Relaxed structures: Pm-3m TlCl(100) on Pm-3m SrTiO3(100)

2 cells of TlCl(100) on 2 of SrTiO3(100), with [01-1] along [011]; the film is strained by +2.8% and +2.8% in the plane and −1.9% along its normal. The learned potential PET-MAD placed the film on the substrate, for up to three pairs of terminations. DFT then relaxed up to 6 Å on each side of the interface, with the rest of the substrate held and the rest of the film rigid, and the same atoms of each slab alone.

The interface (10 Cl, 30 O, 10 Sr, 10 Ti and 10 Tl atoms), relaxed in r2SCAN+rVV10:
70
Lattice="3.902 3.902 0 -3.902 3.902 0 0 0 50.4" pbc="T T F"
O 1.948 1.948 6.765
O 1.948 5.85 6.765
Sr -3.898 3.904 6.973
Sr 0.004 3.904 6.973
O -0.001 1.949 8.711
Ti -1.95 1.952 8.665
Ti 1.952 1.952 8.665
O -1.952 3.9 8.71
O 1.95 3.9 8.71
O -0.001 5.851 8.711
O 1.95 1.949 10.676
Sr -3.9 3.903 10.719
Sr 0.002 3.903 10.719
O 1.95 5.851 10.676
Ti -1.951 1.951 12.611
O 0 1.951 12.611
Ti 1.951 1.951 12.611
O -1.951 3.902 12.611
O 1.951 3.902 12.611
O 0 5.853 12.611
Sr 0 0 14.562
O -1.951 1.951 14.562
O 1.951 1.951 14.562
Sr 0 3.902 14.562
Ti -1.951 1.951 16.513
O 0 1.951 16.513
Ti 1.951 1.951 16.513
O -1.951 3.902 16.513
O 1.951 3.902 16.513
O 0 5.853 16.513
Sr 0 0 18.464
O -1.951 1.951 18.464
O 1.951 1.951 18.464
Sr 0 3.902 18.464
O 0.01 1.894 20.404
O -1.864 3.917 20.401
O 1.885 3.917 20.406
Ti -1.97 5.822 20.398
Ti 1.929 5.824 20.398
O 0.01 5.944 20.407
O -1.932 1.974 22.359
O 1.964 1.968 22.359
Sr -0.022 3.875 22.389
Sr -0.023 7.78 22.439
O 0.034 1.992 24.245
O -1.925 3.94 24.245
O 1.978 3.94 24.242
Ti -2.007 5.793 24.233
Ti 1.891 5.791 24.232
O 0.033 5.87 24.239
Tl -0.018 3.882 26.186
Cl 1.985 1.986 27.077
Cl 1.931 5.858 27.088
Tl 0.026 0.058 28.634
Tl 0.036 3.983 29.361
Cl -1.922 2.017 30.9
Cl 1.981 2.018 30.898
Tl 0.031 0.065 32.766
Tl 0.031 3.967 32.766
Cl -1.92 2.016 34.627
Cl 1.982 2.016 34.627
Tl 0.031 0.065 36.489
Tl 0.031 3.967 36.489
Cl -1.92 2.016 38.351
Cl 1.982 2.016 38.351
Tl 0.021 0.068 39.99
Tl 0.029 3.967 40.57
Cl -1.923 2.023 42.204
Cl 1.989 2.011 42.205
Tl 0.038 0.071 43.615

The strained slab of Pm-3m TlCl(100) alone (10 Cl and 10 Tl atoms), relaxed in r2SCAN+rVV10:
20
Lattice="3.902 3.902 0 -3.902 3.902 0 0 0 32" pbc="T T F"
Tl 0.04 3.977 7.08
Cl -1.918 2.028 8.455
Cl 1.985 2.025 8.456
Tl 0.029 0.078 10.063
Tl 0.026 3.981 10.659
Cl -1.917 2.024 12.286
Cl 1.985 2.025 12.286
Tl 0.038 0.069 14.166
Tl 0.038 3.971 14.166
Cl -1.913 2.02 16.028
Cl 1.989 2.02 16.028
Tl 0.038 0.069 17.89
Tl 0.038 3.971 17.89
Cl -1.913 2.02 19.751
Cl 1.989 2.02 19.751
Tl 0.028 0.071 21.39
Tl 0.036 3.971 21.97
Cl -1.916 2.027 23.605
Cl 1.996 2.014 23.605
Tl 0.045 0.075 25.015

The interface (10 Cl, 30 O, 10 Sr, 10 Ti and 10 Tl atoms), relaxed in r2SCAN+rVV10:
70
Lattice="3.902 3.902 0 -3.902 3.902 0 0 0 51.2" pbc="T T F"
O -1.913 3.937 6.846
O 1.989 3.937 6.846
Ti 1.89 1.905 6.94
O 0.046 1.98 6.852
Ti 1.89 5.806 6.94
O 0.046 5.881 6.852
Sr -0.035 3.886 8.68
Sr 3.867 3.886 8.68
O -1.932 1.957 8.78
O -1.932 5.859 8.78
Ti 1.908 1.948 10.748
O 0.022 1.952 10.73
O -1.923 3.902 10.731
O 1.979 3.902 10.731
Ti 1.908 5.85 10.748
O 0.022 5.854 10.73
Sr 0 0 12.67
O -1.951 1.951 12.67
O 1.951 1.951 12.67
Sr 0 3.902 12.67
Ti -1.951 1.951 14.621
O 0 1.951 14.621
Ti 1.951 1.951 14.621
O -1.951 3.902 14.621
O 1.951 3.902 14.621
O 0 5.853 14.621
Sr 0 0 16.572
O -1.951 1.951 16.572
O 1.951 1.951 16.572
Sr 0 3.902 16.572
Ti -1.951 1.951 18.523
O 0 1.951 18.523
Ti 1.951 1.951 18.523
O -1.951 3.902 18.523
O 1.951 3.902 18.523
O 0 5.853 18.523
Sr -0.012 3.899 20.433
Sr 3.891 3.902 20.433
O -1.926 5.854 20.458
O 1.936 5.852 20.472
O -0.004 1.954 22.385
O -1.961 3.895 22.427
O 1.95 3.908 22.431
Ti 1.914 5.848 22.422
Ti 1.918 1.947 22.49
O 0.006 5.848 22.471
Sr -0.063 3.851 24.219
Sr 3.847 3.939 24.225
O 1.913 1.95 24.358
O -1.838 1.959 24.379
Tl 1.424 5.79 26.72
Cl -0.521 3.722 27.78
Cl 3.43 3.981 27.756
Tl 1.531 1.912 29.376
Tl 1.512 5.811 29.997
Cl -0.472 3.833 31.595
Cl 3.437 3.872 31.589
Tl 1.464 1.895 33.435
Tl 1.464 5.797 33.435
Cl -0.487 3.846 35.297
Cl 3.415 3.846 35.297
Tl 1.464 1.895 37.159
Tl 1.464 5.797 37.159
Cl -0.487 3.846 39.02
Cl 3.415 3.846 39.02
Tl 1.454 1.897 40.659
Tl 1.462 5.797 41.239
Cl 3.422 3.841 42.874
Cl -0.489 3.853 42.874
Tl 1.471 1.901 44.284
